Relaxed structures from a DFT study of these cases:
- MoO2Br2 adsorbed on a full inhibitor layer of aniline (bound by aniline + OH* → C6H6N* + H2O; 4.5 per nm²) on amorphous Al2O3 with 7.2 OH per nm²
- the reaction [C6H6N]* + MoO2Br2 → Br* + [C6H6N]MoO2Br at a full inhibitor layer of aniline (bound by aniline + OH* → C6H6N* + H2O; 4.5 per nm²) on amorphous Al2O3 with 7.2 OH per nm²
- the reaction O-H* + MoO2Br2 → O-MoO2Br* + HBr at a full inhibitor layer of aniline (bound by aniline + OH* → C6H6N* + H2O; 4.5 per nm²) on amorphous Al2O3 with 7.2 OH per nm²
- MoO2Br2 adsorbed on a full inhibitor layer of aniline (bound by aniline + OH* → C6H6N* + H2O; 4.5 per nm²), less one molecule per cell, on amorphous Al2O3 with 7.2 OH per nm²
- the reaction O-H* + MoO2Br2 → O-MoO2Br* + HBr at a full inhibitor layer of aniline (bound by aniline + OH* → C6H6N* + H2O; 4.5 per nm²), less one molecule per cell, on amorphous Al2O3 with 7.2 OH per nm²
- the reaction [C6H5N]H* + MoO2Br2 → [C6H5N]MoO2Br* + HBr at a full inhibitor layer of aniline (bound by aniline + OH* → C6H6N* + H2O; 4.5 per nm²), less one molecule per cell, on amorphous Al2O3 with 7.2 OH per nm²

They can include metastable forms and reference structures, such as a clean host or a free molecule. Learned potentials proposed many of the starting structures, and made any amorphous part.

A slab (Al36BrC24H33MoN4O59), relaxed in r2SCAN+rVV10 with the first 52 atoms held:
158
Lattice="10.3634 0 0 -0.0736 10.699 0 0 0 32.5" pbc="T T F"
H 0.559 4.656 6
H 9.607 0.713 6.199
H 5.632 10.403 6.731
O 0.467 5.129 6.829
O 9.748 10.666 6.761
H 9.216 6.821 7.071
O 5.081 10.394 7.52
H 5.85 3.325 7.611
H 1.074 0.032 7.696
O 8.667 6.339 7.703
O 9.895 2.857 7.856
O 7.309 9.059 7.923
O 7.394 1.112 8.008
O 5.21 2.731 8.013
O 2.407 3.369 8.13
Al 9.449 4.684 8.081
Al 1.776 5.05 8.104
O 2.843 6.349 8.106
Al 8.641 10.293 8.097
O 1.708 0.529 8.281
Al 1.059 2.227 8.485
Al 5.694 1.061 8.626
O 7.882 4.029 8.639
O 9.609 8.793 8.656
Al 8.473 2.212 8.85
Al 5.698 9.097 8.78
Al 8.071 7.672 8.858
O 3.776 9.044 9.201
Al 3.864 3.176 9.336
O 0.419 4.942 9.326
O 9.387 0.712 9.424
Al 3.141 7.388 9.432
O 4.031 1.361 9.509
O 6.329 7.542 9.528
Al 2.936 10.63 9.5
O 5.972 10.427 9.972
Al 6.879 4.149 10.114
O 0.801 2.328 10.245
O 5.134 4.168 10.174
Al 10.305 8.272 10.16
O 1.593 7.613 10.329
O 9.011 7.104 10.36
O 7.605 2.534 10.503
O 2.728 4.054 10.619
Al 0.226 0.58 10.739
O 4.096 6.629 10.674
Al 0.954 4.024 10.781
O 1.936 10.629 10.955
O 7.274 5.504 11.122
Al 5.875 6.843 11.183
O 9.971 9.604 11.252
Al 4.009 4.947 11.604
Al 8.903 5.907 11.694
Al 5.861 10.144 11.663
O 10.063 4.518 11.947
Al 8.015 1.816 12.08
Al 2.012 7.269 12.072
O 9.73 1.302 12.228
O 6.357 8.455 12.174
O 6.878 0.591 12.505
O 2.506 5.655 12.578
O 5.231 5.956 12.607
O 0.302 7.399 12.622
O 4.373 10.492 12.637
Al 2.512 10.416 12.689
O 4.494 3.562 12.791
Al 10.112 9.102 12.886
O 2.706 8.557 13.093
O 7.647 3.13 13.18
O 2.34 1.378 13.395
O 8.628 5.878 13.492
O 0.843 10.228 13.581
Al 6.022 3.337 13.745
Al 0.222 1.166 13.82
Al 3.532 2.52 13.821
Al 9.672 4.275 13.831
Al 7.127 8.531 13.825
O 8.858 8.513 13.896
Al 5.314 0.128 14.198
Al 2.257 5.383 14.305
Al 5.167 6.174 14.303
O 0.219 2.839 14.425
Al 9.943 6.981 14.377
O 5.091 1.876 14.516
O 0.553 5.463 14.501
O 6.539 7.158 14.74
O 6.752 10.027 14.685
H 1.635 3.321 14.839
O 2.596 3.703 14.799
O 6.048 4.726 14.877
O 3.511 6.577 14.874
Al 2.822 8.311 14.925
O 9.281 0.863 15.089
Al 7.67 5.638 15.097
O 0.985 7.946 15.147
O 4.143 9.658 15.246
O 8.66 4.165 15.38
H 6.924 2.242 15.841
Al 9.271 2.556 15.92
O 8.901 6.748 15.91
Al 7.903 0.032 16.009
H 0.815 7.847 16.095
H 8.69 7.628 16.302
N 7.505 1.867 16.59
H 5.844 3.946 16.913
N 2.72 8.582 16.907
H 9.766 9.821 16.906
H 2.168 9.433 17.025
N 8.81 9.49 17.029
O 6.094 10.301 16.991
H 3.405 5.972 17.102
H 0.904 1.956 17.249
O 5.357 7.622 17.172
Mo 4.765 9.188 17.168
N 0.075 2.529 17.348
C 6.823 2.246 17.789
C 5.997 3.372 17.817
C 2.673 6.293 17.829
C 2.235 7.619 17.851
H 7.398 7.47 18.057
H 8.701 4.318 18.228
C 8.616 9.198 18.407
C 10.238 2.879 18.667
H 2.532 4.372 18.756
C 2.203 5.403 18.781
C 1.335 8.028 18.83
C 7.822 8.123 18.806
H 1.017 9.063 18.862
H 7.62 0.642 18.963
C 6.986 1.514 18.961
C 5.385 3.768 19
C 9.241 3.806 19.018
H 4.776 4.664 19.007
H 9.887 0.136 19.13
Br 4.158 9.868 19.413
C 9.205 9.979 19.41
H 1.464 1.656 19.469
C 0.642 2.327 19.712
C 1.323 5.82 19.771
C 0.878 7.134 19.785
C 6.357 1.901 20.137
C 7.563 7.88 20.15
C 5.554 3.033 20.168
C 8.947 4.071 20.345
H 6.918 7.052 20.423
H 0.981 5.118 20.517
H 0.174 7.473 20.536
H 8.157 4.775 20.577
C 8.963 9.728 20.753
H 6.513 1.309 21.032
C 0.353 2.613 21.039
H 5.063 3.34 21.085
C 8.122 8.686 21.134
C 9.664 3.462 21.372
H 9.412 10.376 21.499
H 0.964 2.168 21.818
H 7.91 8.501 22.18
H 9.432 3.672 22.409

A slab (Al36Br2C24H34MoN4O59), relaxed in r2SCAN+rVV10 with the first 52 atoms held:
160
Lattice="10.3634 0 0 -0.0736 10.699 0 0 0 32.5" pbc="T T F"
H 0.559 4.656 6
H 9.607 0.713 6.199
H 5.632 10.403 6.731
O 0.467 5.129 6.829
O 9.748 10.666 6.761
H 9.216 6.821 7.071
O 5.081 10.394 7.52
H 5.85 3.325 7.611
H 1.074 0.032 7.696
O 8.667 6.339 7.703
O 9.895 2.857 7.856
O 7.309 9.059 7.923
O 7.394 1.112 8.008
O 5.21 2.731 8.013
O 2.407 3.369 8.13
Al 9.449 4.684 8.081
Al 1.776 5.05 8.104
O 2.843 6.349 8.106
Al 8.641 10.293 8.097
O 1.708 0.529 8.281
Al 1.059 2.227 8.485
Al 5.694 1.061 8.626
O 7.882 4.029 8.639
O 9.609 8.793 8.656
Al 8.473 2.212 8.85
Al 5.698 9.097 8.78
Al 8.071 7.672 8.858
O 3.776 9.044 9.201
Al 3.864 3.176 9.336
O 0.419 4.942 9.326
O 9.387 0.712 9.424
Al 3.141 7.388 9.432
O 4.031 1.361 9.509
O 6.329 7.542 9.528
Al 2.936 10.63 9.5
O 5.972 10.427 9.972
Al 6.879 4.149 10.114
O 0.801 2.328 10.245
O 5.134 4.168 10.174
Al 10.305 8.272 10.16
O 1.593 7.613 10.329
O 9.011 7.104 10.36
O 7.605 2.534 10.503
O 2.728 4.054 10.619
Al 0.226 0.58 10.739
O 4.096 6.629 10.674
Al 0.954 4.024 10.781
O 1.936 10.629 10.955
O 7.274 5.504 11.122
Al 5.875 6.843 11.183
O 9.971 9.604 11.252
Al 4.009 4.947 11.604
Al 5.914 10.101 11.627
Al 8.888 5.938 11.69
O 10.051 4.564 11.941
Al 8.039 1.8 12.095
Al 1.992 7.27 12.09
O 6.399 8.439 12.193
O 9.754 1.29 12.259
O 4.407 10.509 12.441
O 6.903 0.526 12.597
O 2.476 5.646 12.573
O 5.235 5.972 12.624
O 4.503 3.573 12.716
O 0.276 7.44 12.682
Al 2.565 10.395 12.711
Al 10.09 9.146 12.9
O 7.625 3.135 13.15
O 2.739 8.521 13.084
O 2.312 1.44 13.226
O 8.609 5.944 13.499
O 0.876 10.213 13.581
Al 5.998 3.389 13.692
Al 0.416 1.187 13.843
Al 3.491 2.575 13.755
Al 9.656 4.374 13.784
Al 7.079 8.519 13.874
Al 5.348 0.247 13.973
O 8.825 8.62 13.982
O 0.264 2.943 14.281
Al 2.268 5.345 14.318
Al 5.104 6.16 14.326
O 5.106 1.933 14.411
O 0.548 5.517 14.539
Al 9.97 7.052 14.457
H 1.198 3.257 14.564
O 2.631 3.708 14.754
O 6.483 7.153 14.795
O 6.555 9.969 14.828
O 3.74 10.128 14.785
O 6.027 4.722 14.883
O 3.47 6.578 14.88
O 9.23 0.992 14.971
Al 2.825 8.36 14.968
Al 7.618 5.638 15.06
O 0.986 8.056 15.248
O 8.617 4.153 15.309
H 3.518 10.597 15.607
Al 7.974 0.027 15.764
O 1.392 1.165 15.79
H 6.633 2.048 15.806
Al 9.004 2.543 15.906
O 8.876 6.679 15.924
H 0.69 8.583 16.001
N 7.305 1.7 16.497
H 8.601 7.408 16.494
N 3.232 8.66 16.793
O 3.766 1.457 16.943
H 6.457 8.226 16.884
H 4.084 9.201 16.895
H 0.15 3.801 17.079
N 8.681 9.682 17.053
Mo 2.136 1.861 17.182
N 10.195 2.866 17.343
H 9.577 10.061 17.349
H 1.098 7.095 17.517
H 6.743 4.06 17.59
C 6.626 1.924 17.758
C 6.967 8.144 17.838
Br 2.606 4.187 17.859
C 2.858 8.248 18.052
C 8.138 8.887 18.063
C 6.391 3.226 18.189
H 6.263 10.541 18.193
C 1.71 7.477 18.327
C 6.172 0.86 18.525
H 5.557 6.734 18.604
C 9.662 3.021 18.657
H 10.001 5.132 18.704
C 6.461 7.294 18.814
H 9.108 0.957 18.888
H 4.518 9.241 18.976
Br 1.659 0.517 19.085
C 3.628 8.654 19.165
C 9.657 4.273 19.271
C 8.754 8.773 19.318
C 9.158 1.928 19.364
C 5.727 3.459 19.383
H 9.666 9.326 19.515
C 1.363 7.175 19.64
C 5.509 1.095 19.725
H 5.556 4.478 19.709
H 0.469 6.597 19.823
C 7.079 7.19 20.052
C 5.285 2.394 20.158
H 5.162 0.257 20.318
C 8.222 7.947 20.295
C 3.284 8.33 20.461
C 9.218 4.417 20.58
C 8.711 2.077 20.667
C 2.131 7.592 20.718
H 6.68 6.533 20.815
H 9.232 5.397 21.041
H 4.764 2.577 21.09
H 8.317 1.214 21.191
C 8.754 3.319 21.29
H 8.72 7.887 21.257
H 3.916 8.663 21.278
H 1.846 7.334 21.73
H 8.41 3.431 22.311

A slab (Al36Br2C24H34MoN4O59), relaxed in r2SCAN+rVV10 with the first 52 atoms held:
160
Lattice="10.3634 0 0 -0.0736 10.699 0 0 0 32.5" pbc="T T F"
H 0.559 4.656 6
H 9.607 0.713 6.199
H 5.632 10.403 6.731
O 0.467 5.129 6.829
O 9.748 10.666 6.761
H 9.216 6.821 7.071
O 5.081 10.394 7.52
H 5.85 3.325 7.611
H 1.074 0.032 7.696
O 8.667 6.339 7.703
O 9.895 2.857 7.856
O 7.309 9.059 7.923
O 7.394 1.112 8.008
O 5.21 2.731 8.013
O 2.407 3.369 8.13
Al 9.449 4.684 8.081
Al 1.776 5.05 8.104
O 2.843 6.349 8.106
Al 8.641 10.293 8.097
O 1.708 0.529 8.281
Al 1.059 2.227 8.485
Al 5.694 1.061 8.626
O 7.882 4.029 8.639
O 9.609 8.793 8.656
Al 8.473 2.212 8.85
Al 5.698 9.097 8.78
Al 8.071 7.672 8.858
O 3.776 9.044 9.201
Al 3.864 3.176 9.336
O 0.419 4.942 9.326
O 9.387 0.712 9.424
Al 3.141 7.388 9.432
O 4.031 1.361 9.509
O 6.329 7.542 9.528
Al 2.936 10.63 9.5
O 5.972 10.427 9.972
Al 6.879 4.149 10.114
O 0.801 2.328 10.245
O 5.134 4.168 10.174
Al 10.305 8.272 10.16
O 1.593 7.613 10.329
O 9.011 7.104 10.36
O 7.605 2.534 10.503
O 2.728 4.054 10.619
Al 0.226 0.58 10.739
O 4.096 6.629 10.674
Al 0.954 4.024 10.781
O 1.936 10.629 10.955
O 7.274 5.504 11.122
Al 5.875 6.843 11.183
O 9.971 9.604 11.252
Al 4.009 4.947 11.604
Al 5.879 10.111 11.641
Al 8.89 5.928 11.714
O 10.044 4.53 11.934
Al 8.018 1.804 12.086
Al 1.996 7.268 12.073
O 9.735 1.29 12.233
O 6.362 8.454 12.221
O 4.387 10.556 12.504
O 6.872 0.551 12.585
O 2.497 5.654 12.571
O 5.244 5.959 12.621
O 0.276 7.424 12.631
Al 2.555 10.385 12.685
O 4.503 3.572 12.771
Al 10.105 9.129 12.89
O 2.744 8.531 13.056
O 7.65 3.105 13.191
O 2.325 1.409 13.35
O 8.6 5.902 13.516
O 0.894 10.214 13.551
Al 6.03 3.384 13.74
Al 0.386 1.203 13.75
Al 3.534 2.54 13.799
Al 9.652 4.314 13.808
Al 7.092 8.516 13.91
O 8.834 8.611 13.932
Al 5.407 0.228 14.031
Al 2.256 5.403 14.309
Al 5.173 6.154 14.327
O 0.234 2.874 14.368
Al 9.954 6.997 14.382
O 5.113 1.921 14.49
O 0.546 5.469 14.459
H 1.625 3.342 14.783
O 2.595 3.711 14.78
O 6.494 7.169 14.85
O 6.689 10.03 14.83
O 6.051 4.709 14.911
O 3.523 6.553 14.879
Al 2.866 8.306 14.924
O 4.002 9.908 14.905
O 9.491 0.851 15.074
O 1.031 7.92 15.157
Al 7.654 5.628 15.278
O 8.686 4.143 15.388
Al 8.07 10.677 15.797
H 6.867 2.07 15.901
Al 9.35 2.554 15.851
O 8.92 6.815 15.871
H 4.076 9.862 15.883
H 0.993 7.664 16.094
H 2.169 1.403 16.339
H 8.677 7.669 16.292
N 7.569 1.684 16.532
N 2.933 8.654 16.794
H 2.306 9.439 16.963
N 8.626 9.428 17.018
H 9.634 9.408 17.147
H 5.202 2.784 17.206
O 0.646 5.743 17.263
C 2.028 1.244 17.404
N 0.092 2.759 17.37
H 4.589 6.628 17.365
H 6.001 9.527 17.474
H 3.952 0.351 17.694
C 7.061 1.882 17.843
C 0.892 1.785 18.033
Br 7.221 5.545 17.969
C 2.972 7.908 17.964
C 5.822 2.505 18.055
H 6.565 4.228 18.077
C 3.033 0.676 18.165
Mo 0.799 4.358 18.228
C 3.902 6.882 18.162
C 7.976 9.07 18.21
C 6.587 9.198 18.331
O 2.455 4.06 18.405
H 8.74 0.955 18.785
C 7.803 1.469 18.946
H 1.388 9.019 18.899
C 2.115 8.225 19.034
H 9.764 8.413 19.21
C 8.695 8.576 19.304
C 0.736 1.577 19.411
C 5.342 2.694 19.355
C 4.004 6.252 19.392
C 2.902 0.543 19.547
H 4.371 3.155 19.485
H 4.757 5.487 19.529
C 5.952 8.903 19.527
H 4.876 9 19.597
H 10.224 1.978 19.904
H 3.708 0.115 20.127
C 1.733 0.957 20.158
C 7.329 1.677 20.23
C 2.22 7.588 20.26
C 6.101 2.297 20.445
Br 10.146 4.859 20.391
C 3.177 6.597 20.455
C 8.05 8.271 20.495
C 6.678 8.447 20.622
H 7.92 1.335 21.073
H 1.549 7.866 21.066
H 1.6 0.837 21.227
H 8.63 7.88 21.323
H 3.267 6.094 21.409
H 5.734 2.454 21.452
H 6.171 8.204 21.548

A slab (Al36BrC24H33MoN4O59), relaxed in r2SCAN+rVV10 with the first 52 atoms held:
158
Lattice="10.3634 0 0 -0.0736 10.699 0 0 0 32.5" pbc="T T F"
H 0.559 4.656 6
H 9.607 0.713 6.199
H 5.632 10.403 6.731
O 0.467 5.129 6.829
O 9.748 10.666 6.761
H 9.216 6.821 7.071
O 5.081 10.394 7.52
H 5.85 3.325 7.611
H 1.074 0.032 7.696
O 8.667 6.339 7.703
O 9.895 2.857 7.856
O 7.309 9.059 7.923
O 7.394 1.112 8.008
O 5.21 2.731 8.013
O 2.407 3.369 8.13
Al 9.449 4.684 8.081
Al 1.776 5.05 8.104
O 2.843 6.349 8.106
Al 8.641 10.293 8.097
O 1.708 0.529 8.281
Al 1.059 2.227 8.485
Al 5.694 1.061 8.626
O 7.882 4.029 8.639
O 9.609 8.793 8.656
Al 8.473 2.212 8.85
Al 5.698 9.097 8.78
Al 8.071 7.672 8.858
O 3.776 9.044 9.201
Al 3.864 3.176 9.336
O 0.419 4.942 9.326
O 9.387 0.712 9.424
Al 3.141 7.388 9.432
O 4.031 1.361 9.509
O 6.329 7.542 9.528
Al 2.936 10.63 9.5
O 5.972 10.427 9.972
Al 6.879 4.149 10.114
O 0.801 2.328 10.245
O 5.134 4.168 10.174
Al 10.305 8.272 10.16
O 1.593 7.613 10.329
O 9.011 7.104 10.36
O 7.605 2.534 10.503
O 2.728 4.054 10.619
Al 0.226 0.58 10.739
O 4.096 6.629 10.674
Al 0.954 4.024 10.781
O 1.936 10.629 10.955
O 7.274 5.504 11.122
Al 5.875 6.843 11.183
O 9.971 9.604 11.252
Al 4.009 4.947 11.604
Al 5.885 10.123 11.644
Al 8.887 5.931 11.713
O 10.022 4.519 11.916
Al 8.037 1.813 12.09
Al 2.008 7.267 12.072
O 9.74 1.278 12.234
O 6.375 8.46 12.22
O 4.391 10.562 12.506
O 6.872 0.579 12.58
O 2.496 5.649 12.569
O 5.243 5.962 12.609
O 0.281 7.417 12.62
Al 2.558 10.381 12.684
O 4.516 3.559 12.763
Al 10.106 9.119 12.89
O 2.752 8.534 13.056
O 7.711 3.108 13.245
O 2.32 1.404 13.362
O 8.587 5.899 13.519
O 0.898 10.198 13.551
Al 6.043 3.358 13.74
Al 0.388 1.186 13.758
Al 3.54 2.534 13.798
Al 9.604 4.292 13.781
Al 7.102 8.502 13.905
O 8.851 8.566 13.949
Al 5.411 0.221 14.04
Al 2.241 5.41 14.313
Al 5.166 6.151 14.31
O 0.162 2.852 14.358
O 0.525 5.433 14.41
Al 9.965 6.972 14.357
O 5.123 1.916 14.49
H 1.648 3.35 14.825
O 2.595 3.714 14.769
O 6.5 7.158 14.849
O 6.706 10.016 14.81
O 6.037 4.7 14.871
O 3.525 6.554 14.851
Al 2.879 8.31 14.936
O 4.02 9.911 14.91
O 9.514 0.795 15.094
O 1.062 7.864 15.166
Al 7.572 5.639 15.336
O 8.718 4.203 15.469
Al 9.305 2.502 15.826
Al 8.081 10.623 15.814
O 8.99 6.737 15.927
H 4.141 9.815 15.884
H 6.804 2.003 16.079
H 1.048 7.49 16.073
H 8.757 7.625 16.337
H 1.897 1.649 16.388
N 7.605 1.617 16.578
N 3.06 8.63 16.81
N 8.642 9.297 16.962
O 0.86 5.852 17.089
H 4.511 6.401 17.124
H 9.649 9.331 17.107
H 2.482 9.431 17.058
N 10.252 3.112 17.324
C 1.836 1.661 17.473
Mo 9.809 4.984 17.539
H 6.018 9.394 17.468
H 5.346 2.591 17.644
H 3.587 0.442 17.732
Br 7.168 5.404 17.801
C 3.815 6.594 17.929
C 3.026 7.749 17.894
C 7.274 1.698 17.976
C 0.827 2.409 18.098
C 2.777 0.969 18.225
C 8.003 8.92 18.166
C 6.616 9.027 18.298
C 6.049 2.219 18.384
H 9.126 0.826 18.627
C 8.173 1.24 18.933
H 4.362 4.823 18.984
C 3.737 5.709 18.992
C 2.205 8.01 19.003
H 1.621 8.927 19.018
H 9.817 8.271 19.122
O 9.863 5.117 19.215
C 8.743 8.395 19.227
C 0.786 2.419 19.498
C 5.993 8.651 19.479
C 2.71 0.965 19.611
H 4.916 8.733 19.562
C 5.739 2.291 19.736
H 4.788 2.711 20.039
H 0.019 2.999 19.994
C 2.889 5.957 20.066
C 2.136 7.126 20.068
H 3.442 0.414 20.188
C 1.705 1.693 20.24
C 7.85 1.293 20.28
C 8.111 8.005 20.4
C 6.735 8.14 20.538
C 6.634 1.824 20.69
H 2.822 5.256 20.889
H 1.478 7.346 20.902
H 8.557 0.913 21.007
H 8.702 7.579 21.202
H 1.639 1.704 21.322
H 6.241 7.831 21.45
H 6.386 1.875 21.743
